Relaxed structures: CuAl3P2Se2

In CuAl3P2Se2, one P atom in 8 was replaced by S or Sn. All runs used one cell of 32 atoms, in which the atoms and the lattice relaxed.

CuAl3P2Se2 (P-4m2), relaxed in r2SCAN+D3(BJ):
{"group": "P-4m2", "cell": {"a": 3.874, "c": 11.066}, "sites": [["Al", "1d", 0, 0, 0.5], ["Al", "2f", 0.5, 0.5, 0.2555], ["Cu", "1a", 0, 0, 0], ["P", "2g", 0, 0.5, 0.3772], ["Se", "2g", 0, 0.5, 0.8733]]}

S substituting for P in CuAl3P2Se2 (P-4m2), 1 in 8, spin-polarized, relaxed in r2SCAN:
32
Lattice="0 7.7984 0 -7.7848 0 0 3.8924 3.8992 11.0534" pbc="T T T"
Cu -3.892 0.01 0.02
Cu -3.892 3.889 0.02
Se -5.859 3.889 1.414
Se -1.925 3.889 1.414
Se -5.859 7.809 1.414
Se -1.925 7.809 1.414
Al -5.788 1.95 2.817
Al -1.997 1.95 2.817
Al -5.827 5.849 2.832
Al -1.957 5.849 2.832
P 0 5.849 4.145
P -3.892 1.95 4.197
S 0 1.95 4.179
P -3.892 5.849 4.18
Al -3.892 3.903 5.538
Al -3.892 7.795 5.538
Al 0 3.979 5.555
Al 0 7.719 5.555
P -1.94 3.885 6.872
P 1.94 3.885 6.872
P -1.94 7.812 6.872
P 1.94 7.812 6.872
Al -1.917 5.849 8.196
Al 1.917 5.849 8.196
Al -1.943 9.748 8.23
Al 1.943 9.748 8.23
Se -3.892 5.849 9.605
Se 0 5.849 9.657
Se -3.892 9.748 9.655
Se 0 9.748 9.677
Cu -3.892 3.921 11.019
Cu -3.892 7.777 11.019

S substituting for P in CuAl3P2Se2 (P-4m2), 1 in 8, spin-polarized, relaxed in PBEsol:
32
Lattice="0 7.7798 0 -7.7722 0 0 3.8861 3.8899 10.9872" pbc="T T T"
Cu -3.886 0.013 0.025
Cu -3.886 3.877 0.025
Se -5.851 3.88 1.372
Se -1.921 3.88 1.372
Se -5.851 7.789 1.372
Se -1.921 7.789 1.372
Al -5.779 1.945 2.787
Al -1.993 1.945 2.787
Al -5.816 5.835 2.801
Al -1.957 5.835 2.801
S 0 1.945 4.145
P -3.886 5.835 4.148
P 0 5.835 4.111
P -3.886 1.945 4.17
Al -3.886 3.898 5.507
Al 0 3.96 5.52
Al 0 7.71 5.52
Al -3.886 7.772 5.507
P -1.936 3.874 6.837
P 1.936 3.874 6.837
P -1.936 7.795 6.837
P 1.936 7.795 6.837
Al -1.915 5.835 8.157
Al 1.915 5.835 8.157
Al -1.935 9.725 8.196
Al 1.935 9.725 8.196
Se -3.886 5.835 9.578
Se 0 5.835 9.629
Se -3.886 9.725 9.626
Se 0 9.725 9.657
Cu -3.886 3.909 10.953
Cu -3.886 7.761 10.953

S substituting for P in CuAl3P2Se2 (P-4m2), 1 in 8, spin-polarized, relaxed in r2SCAN+D3(BJ):
32
Lattice="0 7.7727 0 -7.7485 0 0 3.8742 3.8864 10.9814" pbc="T T T"
Cu -3.874 0.009 0.023
Cu -3.874 3.877 0.023
Se -5.834 3.875 1.402
Se -1.914 3.875 1.402
Se -5.834 7.784 1.402
Se -1.914 7.784 1.402
Al -5.763 1.943 2.798
Al -1.985 1.943 2.798
Al -5.801 5.83 2.809
Al -1.948 5.83 2.809
P 0 5.83 4.114
P -3.874 1.943 4.17
S 0 1.943 4.155
P -3.874 5.83 4.153
Al -3.874 3.888 5.501
Al 0 3.968 5.514
Al 0 7.692 5.514
Al -3.874 7.772 5.501
P -1.929 3.871 6.829
P 1.929 3.871 6.829
P -1.929 7.788 6.829
P 1.929 7.788 6.829
Al -1.902 5.83 8.142
Al 1.902 5.83 8.142
Al -1.936 9.716 8.181
Al 1.936 9.716 8.181
Se -3.874 5.83 9.538
Se 0 5.83 9.603
Se -3.874 9.716 9.601
Se 0 9.716 9.62
Cu -3.874 3.912 10.944
Cu -3.874 7.747 10.944

Sn substituting for P in CuAl3P2Se2 (P-4m2), 1 in 8, relaxed in r2SCAN:
32
Lattice="0 7.8514 0 -7.8061 0 0 3.9031 3.9257 11.267" pbc="T T T"
Cu 0 3.974 0.046
Cu 0 7.803 0.046
Se -5.801 3.982 1.378
Se -2.005 3.982 1.378
Se -5.801 7.795 1.378
Se -2.005 7.795 1.378
Al -5.75 1.963 2.733
Al -2.056 1.963 2.733
Al -5.85 5.889 2.901
Al -1.957 5.889 2.901
P -3.903 1.963 4.239
Sn 0 1.963 4.278
P -3.903 5.889 4.255
P 0 5.889 4.263
Al -3.903 3.936 5.625
Al -3.903 7.841 5.625
Al 0 4.053 5.775
Al 0 7.724 5.775
P -1.998 3.974 7.069
P 1.998 3.974 7.069
P -1.998 7.803 7.069
P 1.998 7.803 7.069
Al -1.975 9.814 8.34
Al 1.975 9.814 8.34
Al -2.019 5.889 8.46
Al 2.019 5.889 8.46
Se 0 9.814 9.735
Se 0 5.889 9.829
Se -3.903 9.814 9.822
Se -3.903 5.889 9.972
Cu 0 7.891 11.164
Cu 0 11.737 11.164

Sn substituting for P in CuAl3P2Se2 (P-4m2), 1 in 8, relaxed in PBEsol:
32
Lattice="0 7.8335 0 -7.7777 0 0 3.8888 3.9167 11.2094" pbc="T T T"
Cu 0 3.968 0.046
Cu 0 7.782 0.046
Se -5.778 3.975 1.341
Se -2 3.975 1.341
Se -5.778 7.775 1.341
Se -2 7.775 1.341
Al -5.732 1.958 2.701
Al -2.046 1.958 2.701
Al -5.828 5.875 2.874
Al -1.949 5.875 2.874
P -3.889 1.958 4.21
P -3.889 5.875 4.228
P 0 5.875 4.236
Sn 0 1.958 4.26
Al -3.889 3.926 5.591
Al -3.889 7.824 5.591
Al 0 4.05 5.755
Al 0 7.7 5.755
P -1.996 3.968 7.041
P 1.996 3.968 7.041
P -1.996 7.783 7.041
P 1.996 7.783 7.041
Al -1.97 9.792 8.306
Al 1.97 9.792 8.306
Al -2.02 5.875 8.434
Al 2.02 5.875 8.434
Se 0 9.792 9.71
Se 0 5.875 9.804
Se -3.889 9.792 9.804
Se -3.889 5.875 9.966
Cu 0 3.88 11.097
Cu 0 7.87 11.097

Sn substituting for P in CuAl3P2Se2 (P-4m2), 1 in 8, relaxed in r2SCAN+D3(BJ):
32
Lattice="0 7.8139 0 -7.7671 0 0 3.8836 3.907 11.2126" pbc="T T T"
Cu 0 3.958 0.047
Cu 0 7.763 0.047
Se -5.771 3.964 1.367
Se -1.996 3.964 1.367
Se -5.771 7.757 1.367
Se -1.996 7.757 1.367
Al -5.721 1.953 2.715
Al -2.046 1.953 2.715
Al -5.821 5.86 2.885
Al -1.946 5.86 2.885
P -3.884 1.953 4.217
P -3.884 5.86 4.233
P 0 5.86 4.241
Sn 0 1.953 4.256
Al -3.884 3.917 5.596
Al -3.884 7.804 5.596
Al 0 4.035 5.75
Al 0 7.686 5.75
P -1.99 3.956 7.037
P 1.99 3.956 7.037
P -1.99 7.765 7.037
P 1.99 7.765 7.037
Al -1.966 9.767 8.301
Al 1.966 9.767 8.301
Al -2.01 5.86 8.424
Al 2.01 5.86 8.424
Se 0 9.767 9.689
Se 0 5.86 9.785
Se -3.884 9.767 9.779
Se -3.884 5.86 9.932
Cu 0 7.854 11.107
Cu 0 11.681 11.107
